Relaxed surfaces of Mg2CdN2 (P-3m1)

Miller indices refer to the conventional cell with roughly a = 3.5 Å, c = 5.9 Å. A slab's termination, or an adsorbate's site, needn't be the most stable one. Unless it was free, the lattice is the bulk crystal's, which may come from another functional.

A (01-11) slab (6 Cd, 12 Mg and 12 N atoms), relaxed in r2SCAN+rVV10:
30
Lattice="3.5069 0 0 -1.7534 6.6112 0 0 0 29.5924" pbc="T T F"
Mg 1.87 4.145 7.126
Cd 1.87 0.334 7.421
N 0.117 4.897 7.68
N 1.87 2.281 7.893
Mg 0.117 2.74 8.751
Mg 0.117 5.373 9.755
N -1.637 6.185 10.581
Cd 1.87 1.42 10.779
N 0.117 3.281 10.778
Mg 1.87 4.188 11.499
Mg 0.117 0.046 12.581
N 1.87 0.938 13.269
Cd 0.117 2.816 13.395
N 1.87 4.635 13.563
Mg 0.117 5.508 14.291
Mg 1.87 1.459 15.267
N 0.117 2.333 15.995
Cd 1.87 4.152 16.163
N 0.117 6.029 16.289
Mg 0.117 0.311 16.977
Mg 0.117 2.779 18.059
N 1.87 3.687 18.78
Cd 0.117 5.548 18.779
N 0.117 0.782 18.977
Mg 1.87 1.595 19.803
Mg 1.87 4.228 20.807
N 0.117 4.687 21.664
N 1.87 2.071 21.877
Cd 1.87 0.023 22.137
Mg 0.117 2.823 22.432
